Relaxed structures: amorphous Hf66Al25Sc9 oxide

A learned potential made each cell by melting and quenching, and DFT then relaxed it at 0 K.

A cell of the glass, with its volume free (Al9Hf23O64Sc3), relaxed in r2SCAN+rVV10:
99
Lattice="10.6804 0 0 0 10.6804 0 0 0 10.6804" pbc="T T T"
Hf 3.22 5.647 0.01
O 8.668 3.351 0.17
O 9.2 0.03 0.308
Al 6.916 3.86 0.283
O 3.425 1.935 0.364
Sc 0.371 7.282 0.503
O 2.245 8.324 0.606
O 0.992 2.619 0.743
Hf 9.841 1.871 0.982
Hf 7.506 6.74 1.088
O 1.551 5.799 1.191
Hf 5.036 1.055 1.261
O 6.159 2.728 1.395
O 3.83 4.648 1.639
O 9.341 6.567 1.701
O 6.599 10.486 1.658
O 6.653 5.094 1.785
O 3.411 10.621 2.027
Hf 2.338 1.778 2.059
O 0.152 8.577 2.073
O 0.758 0.538 2.358
Hf 2.082 9.148 2.464
O 7.481 8.128 2.636
O 9.135 1.994 2.732
Hf 5.288 3.954 2.912
O 4.464 2.021 3.057
Hf 2.325 5.469 3.052
O 2.209 3.266 3.327
O 2.54 7.462 3.385
Hf 9.459 7.86 3.37
Hf 7.077 9.965 3.631
O 4.145 5.341 3.935
O 9.239 9.907 3.929
Al 0.11 0.15 3.979
O 7.02 1.258 4.177
O 0.758 4.928 4.196
O 5.198 10.023 4.235
Al 8.722 2.022 4.428
O 1.463 9.797 4.427
O 8.519 6.544 4.786
O 0.146 7.419 4.761
O 10.618 1.675 4.916
O 5.669 3.603 4.952
Hf 5.049 1.279 5.099
O 8.618 3.7 5.062
Hf 1.635 3.078 5.251
O 5.943 7.054 5.254
O 3.058 1.605 5.42
Hf 10.148 5.591 5.553
Sc 1.745 8.247 5.732
O 7.285 9.305 5.742
Hf 4.641 5.648 5.875
Sc 5.084 8.803 6.016
O 2.765 4.526 6.073
O 3.526 7.405 6.079
O 8.404 1.326 6.197
Hf 7.188 3.389 6.424
O 0.21 3.902 6.477
Hf 7.554 7.141 6.508
O 4.511 10.615 6.571
Al 8.493 10.147 6.829
Al 2.89 0.647 7.039
O 5.828 2.047 7.039
O 6.536 5.21 7.102
O 0.776 6.645 7.077
Hf 10.089 2.105 7.179
O 10.228 10.678 7.186
O 1.482 1.887 7.342
O 9.051 8.38 7.269
O 2.212 9.627 7.35
O 9.051 5.871 7.427
O 6.066 7.835 7.785
O 8.53 3.272 7.947
Hf 2.079 5.201 7.887
O 4.21 5.366 7.879
Al 10.122 7.285 8.18
O 3.569 1.544 8.483
O 8.121 10.405 8.596
Al 5.239 1.975 8.727
Al 5.755 5.201 8.807
O 0.566 4.151 8.931
O 2.33 6.8 9.197
Hf 10.279 10.418 9.159
O 10.355 1.774 9.271
Hf 9.317 4.578 9.256
O 0.282 8.526 9.29
Hf 2.455 8.983 9.33
Al 5.534 7.951 9.422
Hf 1.871 2.256 9.504
O 5.81 3.527 9.462
O 2.869 4.109 9.575
O 4.382 9.191 9.607
O 1.54 0.109 9.813
O 9.84 6.454 9.759
O 7.376 5.387 9.945
O 5.911 0.906 9.997
O 5.078 6.385 10.124
O 6.986 8.274 10.443
Hf 7.331 10.253 10.406

A cell of the glass, with its volume free (Al9Hf24O66Sc3), relaxed in r2SCAN+rVV10:
102
Lattice="10.6597 0 0 0 10.6597 0 0 0 10.6597" pbc="T T T"
O 0.761 2.399 0.226
O 5.584 5.199 0.168
Hf 0.706 8.169 0.2
O 9.59 4.444 0.251
Hf 3.993 9.406 0.251
O 8.788 1.561 0.385
O 7.306 7.01 0.487
O 3.274 3.485 0.648
Al 2.123 4.89 0.73
Hf 7.64 4.954 0.736
O 6.671 3.105 0.935
Hf 6.793 1.08 1.042
O 1.188 6.37 1.165
O 7.818 9.877 1.218
Hf 2.375 1.808 1.371
Sc 9.726 10.549 1.491
O 3.548 5.732 1.581
Hf 5.354 6.986 1.617
O 10.021 8.301 1.636
Hf 10.054 3.125 1.724
O 1.081 0.216 1.819
Hf 4.94 3.866 1.841
O 2.432 8.675 1.771
O 4.561 1.685 2.035
O 5.421 8.976 2.003
O 1.231 3.826 2.328
O 8.728 4.44 2.547
O 6.365 5.433 2.474
O 9.68 1.56 2.889
Hf 2.282 6.877 2.874
O 6.863 0.831 3.004
O 7.85 7.568 3.287
Hf 7.12 9.438 3.252
Al 9.703 7.945 3.351
O 9.4 9.74 3.433
O 2.425 1.748 3.524
O 4.166 7.125 3.476
Hf 1.64 9.99 3.471
Al 4.063 1.066 3.629
O 3.937 4.006 3.653
O 6.332 3.361 3.829
Hf 7.897 5.572 4.023
O 0.893 8.165 3.987
O 3.494 10.074 4.02
O 9.77 6.387 4.276
Al 9.506 0.594 4.427
Hf 1.984 3.773 4.419
O 1.663 5.75 4.461
O 5.883 9.005 4.751
Hf 6.929 1.753 4.892
Al 4.985 7.544 4.936
O 0.526 0.249 4.957
O 5.023 1.014 5.046
O 7.907 10.483 5.13
O 5.979 6.123 5.212
O 8.903 2.024 5.332
Hf 5.207 4.284 5.275
O 0.581 3.25 5.681
O 8.073 4.558 5.679
Al 4.63 10.062 5.813
Hf 0.282 6.926 5.968
O 3.332 4.194 6.08
O 3.977 8.348 6.118
O 9.286 8.095 6.227
O 6.081 2.852 6.34
Hf 9.456 3.489 6.586
O 3.008 0.072 6.815
O 1.15 8.67 6.946
Hf 0.949 10.619 6.873
Hf 7.995 9.405 6.971
O 6.044 10.18 7.013
O 10.101 5.461 7.123
O 9.596 0.017 7.318
O 1.952 6.355 7.277
Hf 2.974 8.152 7.846
Hf 3.191 4.874 7.964
O 8.007 2.408 8.103
Al 6.291 2.938 8.068
O 5.378 4.499 8.156
O 4.232 6.626 8.252
O 2.785 2.938 8.475
O 10.254 3.221 8.534
O 7.228 7.945 8.477
Sc 3.374 1.023 8.637
O 0.967 1.102 8.561
O 5.334 1.602 8.684
O 4.282 9.682 8.812
Al 5.917 10.543 8.765
O 7.749 10.394 8.996
Hf 9.391 1.113 9.079
Hf 9.916 5.352 9.139
Al 1.187 2.894 9.221
Hf 6.046 6.365 9.17
O 7.874 5.229 9.265
O 1.502 4.782 9.637
O 10.024 7.263 9.663
O 2.313 8.545 9.747
Sc 8.29 8.595 10.224
O 10.093 9.896 10.215
O 4.87 7.655 10.446
O 3.02 0.575 10.619
O 5.66 10.589 10.588

A cell of the glass, with its volume free (Al9Hf23O64Sc3), relaxed in r2SCAN+rVV10:
99
Lattice="10.5606 0 0 0 10.5606 0 0 0 10.5606" pbc="T T T"
O 4.839 4.43 0.048
O 6.739 8.519 0.138
Hf 0.327 9.289 0.09
O 6.693 5.922 0.237
O 4.92 10.41 0.384
O 10.23 0.572 0.481
O 9.187 8.108 0.521
Hf 8.819 5.966 0.595
O 7.735 1.221 0.668
Al 6.533 4.082 0.735
Hf 1.044 4.306 0.656
O 4.332 7.992 0.722
O 1.778 7.827 0.807
O 2.022 10.471 0.758
Al 1.202 1.478 0.857
O 2.476 2.711 1.161
Hf 6.285 0.631 1.726
Hf 3.938 3.809 1.714
O 8.058 4.318 1.705
O 2.539 5.305 1.725
O 10.548 5.782 1.738
Hf 6.023 7.451 1.742
O 0.001 2.787 1.78
Hf 3.541 9.604 1.762
O 5.799 2.81 1.923
O 0.047 8.834 2.34
Al 8.84 8.517 2.409
O 7.998 6.878 2.469
O 7.397 9.597 2.492
Hf 1.468 6.968 2.623
O 5.587 5.531 2.669
O 4.315 0.534 2.9
O 4.92 8.342 3.109
O 2.39 8.785 3.302
O 1.518 1.145 3.527
Hf 7.677 5.012 3.573
O 6.899 1.217 3.666
O 4.03 3.298 3.737
O 9.6 0.658 3.827
Hf 10.527 2.434 3.842
Al 5.734 2.46 4.033
Sc 0.657 9.875 4.047
O 2.967 6.386 4.083
O 8.859 3.539 4.192
O 8.871 8.818 4.248
Al 8.01 10.477 4.188
Hf 4.556 5.224 4.506
O 0.506 7.024 4.451
Sc 3.221 1.3 4.598
O 6.295 4.038 4.742
O 0.788 4.242 4.807
Hf 3.887 8.404 4.857
O 8.405 5.962 5.24
O 2.703 10.074 5.42
O 5.519 6.652 5.502
O 5.397 9.433 5.546
O 5.057 1.723 5.554
Hf 9.569 7.672 5.739
Hf 1.696 5.82 5.764
O 7.895 0.176 6.055
O 10.279 2.051 6.11
Sc 9.605 4.077 6.062
O 3.451 4.775 6.146
O 0.122 9.423 6.15
O 2.663 2.242 6.308
O 2.636 7.646 6.391
Hf 5.973 0.171 6.848
Hf 6.889 6.118 6.888
O 0.124 6.41 6.991
O 8.101 7.8 7.072
Hf 9.608 0.42 7.228
Hf 4.366 3.162 7.168
O 8.031 4.363 7.287
Hf 2.136 9.445 7.323
O 0.408 4.129 7.622
O 6.027 2.065 7.803
Hf 1.461 2.465 7.92
O 5.562 4.773 7.906
O 1.041 0.501 7.972
O 4.019 9.888 7.998
Al 7.394 3.034 8.272
O 8.839 1.89 8.482
O 6.651 9.765 8.466
Al 10.441 5.508 8.619
O 6.254 7.14 8.563
O 3.202 3.023 8.687
O 9.554 9.637 8.861
O 1.509 8.488 9.021
Hf 8.056 8.344 9.14
O 9.071 6.515 9.168
O 3.911 6.91 9.174
Al 5.286 5.76 9.401
Hf 5.055 8.847 9.474
O 1.36 5.671 9.644
Al 2.326 7.12 9.836
O 0.795 2.52 9.937
O 7.387 3.421 9.939
O 9.792 4.416 10.17
Hf 9.163 2.329 10.51

A cell of the glass, with its volume free (Al8Hf23O64Sc4), relaxed in r2SCAN+rVV10:
99
Lattice="10.464 0 0 0 10.464 0 0 0 10.464" pbc="T T T"
O 2.818 6.317 0.117
Al 5.435 2.269 0.201
O 0.046 8.378 0.338
O 2.536 8.989 0.289
O 9.034 1.293 0.373
O 3.832 1.526 0.355
O 5.116 8.954 0.354
O 6.505 0.72 0.523
Hf 6.563 4.978 0.815
O 1.536 0.796 0.972
Hf 1.544 4.987 1.172
Sc 4.151 7.308 1.21
Sc 9.239 7.088 1.255
Al 7.743 1.774 1.596
Al 10.331 1.79 1.57
Hf 1.033 9.425 1.719
O 6.312 2.877 1.776
O 1.06 3.057 1.774
O 3.247 4.046 1.92
O 7.788 8.682 1.884
Hf 5.983 9.682 1.98
Hf 2.93 2.096 2.168
O 5.201 5.795 2.205
O 9 2.827 2.286
O 10.432 5.7 2.301
O 7.762 5.658 2.445
O 10.156 0.314 2.595
O 2.476 6.254 2.618
O 4.424 0.458 2.711
O 5.066 8.197 2.938
O 10.194 8.189 2.865
O 7.318 0.626 2.962
O 2.194 8.861 3.35
Sc 9.093 4.388 3.514
Hf 8.775 9.549 3.468
O 4.249 2.812 3.699
Hf 6.379 6.66 3.741
O 2.138 1.153 3.84
Hf 3.615 4.8 3.801
Hf 1.105 7.032 3.911
Hf 5.933 1.913 4.062
O 7.57 8.238 4.381
Hf 3.417 10.127 4.407
O 7.622 2.93 4.672
O 5.437 5.085 4.696
O 10.226 3.036 4.846
O 10.406 5.618 4.781
O 2.162 3.81 4.885
O 5.407 0.093 4.994
O 2.761 6.368 5.111
O 7.909 5.693 5.168
Al 1.553 1.998 5.334
O 5.499 7.571 5.413
O 8.364 10.409 5.372
O 10.349 8.025 5.467
O 0.382 0.577 5.846
Al 0.658 4.387 5.839
Hf 9 1.856 5.918
O 5.565 2.733 5.997
Al 9.267 6.596 6.036
Hf 6.646 9.107 6.059
O 3.156 8.986 6.167
O 2.971 1.007 6.252
Hf 6.68 4.482 6.309
Hf 3.915 7.101 6.576
O 1.004 2.954 6.859
Hf 9.953 9.497 6.853
O 8.324 8.023 6.999
O 10.207 5.422 7.176
O 6.348 0.211 7.323
Hf 4.715 1.621 7.324
O 8.115 3.112 7.273
O 5.093 5.442 7.397
Al 2.456 10.087 7.45
O 9.121 0.708 7.776
O 7.681 5.589 7.788
O 5.491 8.293 7.801
O 1.091 8.937 7.921
O 3.587 3.102 8.096
O 2.765 6.575 8.119
O 3.916 10.35 8.605
Hf 1.571 2.672 8.68
O 1.719 0.731 8.803
Hf 6.856 7.147 8.762
O 6.032 1.856 8.985
Hf 9.242 4.935 9.001
Hf 8.278 1.978 9.08
Hf 3.87 5.044 9.117
O 10.096 3.101 9.171
Hf 5.941 10.019 9.238
O 7.522 8.898 9.402
Sc 1.472 7.525 9.508
O 2.162 4.1 9.867
Al 2.812 0.201 10.144
O 7.791 3.739 10.066
O 0.175 5.898 10.096
O 5.432 6.369 10.058
O 5.068 3.947 10.308
O 8.021 6.244 10.285

A cell of the glass, with its volume free (Al9Hf23O64Sc3), relaxed in r2SCAN+rVV10:
99
Lattice="10.6536 0 0 0 10.6536 0 0 0 10.6536" pbc="T T T"
Al 3.258 8.917 0.149
Hf 9.308 1.73 0.188
O 10.047 3.652 0.165
Al 7.143 4.424 0.216
O 7.391 6.125 0.334
O 7.393 2.661 0.551
O 4.839 8.583 0.817
O 4.395 2.498 0.877
Hf 3.81 4.585 0.86
Hf 0.673 7.594 0.949
O 5.981 0.245 1.097
O 9.084 10.615 1.165
O 2.752 6.266 1.25
Al 8.382 9.012 1.307
O 2.016 9.095 1.341
Al 6.015 1.989 1.479
O 5.799 4.568 1.532
O 2.058 1.75 1.697
O 9.459 7.695 1.691
Hf 0.704 3.292 1.93
O 0.435 5.35 2.126
O 9.703 2.154 2.234
Hf 5.447 9.256 2.676
O 2.942 4.135 2.809
Al 6.553 5.637 2.754
O 7.496 9.552 2.779
O 8.213 5.274 3.008
O 6.063 7.302 3.022
O 0.963 7.693 3.04
O 3.552 10.415 3.045
Hf 8.674 0.619 3.124
O 6.851 1.766 3.079
Hf 2.197 6.027 3.247
Al 2.344 8.996 3.169
O 3.571 7.711 3.325
Hf 9.722 6.398 3.413
Hf 2.893 1.62 3.511
O 1.041 2.7 3.841
O 10.324 10.589 4.091
O 4.586 2.43 4.173
O 5.666 5.121 4.279
O 0.561 5.594 4.657
O 9.263 7.872 4.692
O 5.27 9.161 4.704
Hf 4.911 7.092 4.811
O 8.658 1.671 4.944
O 1.936 9.109 4.924
Hf 6.602 2.2 5.077
O 3.156 5.88 5.057
Hf 0.089 1.683 5.297
Hf 4.191 4.175 5.286
O 2.141 1.07 5.413
Sc 0.029 9.132 5.565
O 6.557 0.432 5.776
O 8.493 5.309 5.973
O 6.438 7.402 6.107
O 2.504 3.53 6.315
O 10.322 3.302 6.364
Hf 1.041 4.884 6.447
Al 2.853 9.319 6.394
O 5.08 2.724 6.506
Hf 8.393 7.255 6.484
O 4.012 7.975 6.644
Hf 5.861 9.341 6.684
O 10.189 0.247 6.768
O 10.477 7.369 6.887
O 8.024 9.27 6.92
O 4.066 10.489 6.907
O 7.573 2.673 6.984
O 4.876 5.223 6.997
Hf 3.287 1.68 7.096
Hf 8.163 0.645 7.23
O 1.475 9.287 7.49
Hf 8.694 4.301 7.594
O 2.201 6.046 7.729
Sc 5.449 3.714 8.292
O 10.614 4.673 8.267
Hf 4.124 6.636 8.311
O 6.428 0.053 8.352
O 1.857 1.292 8.378
O 8.267 6.498 8.364
Hf 0.981 7.544 8.499
Sc 0.339 0.027 8.78
O 5.746 7.952 8.813
O 4.016 2.452 8.876
O 9.045 0.95 9.001
O 7.236 4.142 9.102
O 2.89 7.847 9.462
Al 7.277 7.201 9.648
O 4.561 5.157 9.666
Al 0.562 4.574 9.905
O 0.241 8.842 9.907
O 0.598 6.286 10.115
Hf 5.793 9.887 10.054
O 3.702 10.491 10.094
Hf 2.71 1.647 10.339
O 0.596 1.194 10.442
O 7.523 8.788 10.459
O 2.008 3.767 10.641

A cell of the glass, with its volume free (Al9Hf23O64Sc3), relaxed in r2SCAN+rVV10:
99
Lattice="10.6134 0 0 0 10.6134 0 0 0 10.6134" pbc="T T T"
O 7.005 5.18 0.027
Al 10.348 4.586 0.273
O 10.595 8.436 0.41
O 2.321 7.701 0.621
Hf 5.476 3.936 0.761
O 2.521 10.428 0.841
O 9.535 6.188 0.943
O 6.051 2 0.967
O 4.859 7.504 1.049
O 1.958 2.463 1.285
O 1.123 5.178 1.265
O 9.182 3.76 1.38
O 3.889 4.696 1.547
Al 8.038 5.297 1.501
Hf 6.634 8.395 1.664
Al 2.324 4.1 1.891
O 5.09 9.934 1.908
O 7.468 10.274 1.865
Hf 0.546 7.21 2.007
Hf 3.431 8.77 2.006
Hf 1.56 0.775 2.405
O 10.117 1.012 2.385
O 6.824 4.296 2.39
O 7.576 6.762 2.428
Hf 5.941 1.007 2.732
Al 9.197 2.56 2.658
O 9.661 8.45 2.974
O 1.705 9.404 2.984
O 2.455 6.974 3.07
O 7.781 1.758 3.298
Hf 8.845 10.238 3.262
O 3.3 1.025 3.445
O 5.092 2.797 3.506
O 2.205 3.785 3.668
O 10.299 6.123 3.698
Al 8.565 7.203 3.897
O 7.174 8.674 3.926
O 4.34 8.651 4.07
Al 3.47 2.635 4.217
O 9.961 3.184 4.153
Hf 6.435 4.171 4.359
O 5.084 5.523 4.386
O 1.101 0.891 4.601
O 5.913 0.35 4.692
Hf 3.648 6.764 4.654
Hf 0.683 4.744 4.763
O 7.917 5.6 4.885
Sc 2.437 9.962 4.86
Al 5.857 9.234 5.005
O 9.155 0.012 5.229
O 8.983 7.847 5.602
Hf 10.281 1.722 5.706
O 2.269 5.737 5.669
O 1.208 8.657 5.821
O 3.889 2.659 5.914
O 6.533 2.687 5.911
Al 5.155 1.339 5.968
O 3.811 0.003 6.07
O 0.618 3.383 6.353
O 3.592 7.877 6.434
Hf 8.761 6.14 6.641
Hf 10.067 9.256 6.559
O 0.084 5.77 6.657
O 6.018 9.145 6.816
O 5.187 4.892 7.202
Hf 1.834 7.166 7.214
O 0.176 0.443 7.259
O 8.894 2.104 7.433
Al 7.379 2.949 7.419
O 7.882 4.6 7.503
O 5.142 1.263 7.756
Hf 4.022 9.59 7.77
Hf 4.298 3.296 7.952
O 8.806 9.537 8.145
Hf 0.818 4.324 8.183
O 7.85 7.055 8.199
O 0.252 8.087 8.223
O 2.347 2.974 8.282
O 2.228 5.703 8.632
Hf 6.384 5.517 8.688
Hf 6.919 8.9 8.713
O 2.66 0.116 8.776
Hf 9.438 0.735 8.837
O 2.868 8.173 8.794
O 6.35 3.084 8.893
O 5.39 7.297 8.948
O 10.071 5.426 9.275
O 5.239 9.827 9.442
O 7.568 0.488 9.525
O 4.608 4.893 9.678
Hf 5.718 1.153 9.754
O 0.374 3.168 9.824
Sc 9.455 7.359 9.835
Hf 2.06 1.743 9.9
O 4.069 2.382 10.027
Hf 3.739 6.724 10.032
Sc 1.501 9.281 9.966
O 0.357 0.486 10.051
O 7.611 8.252 10.53
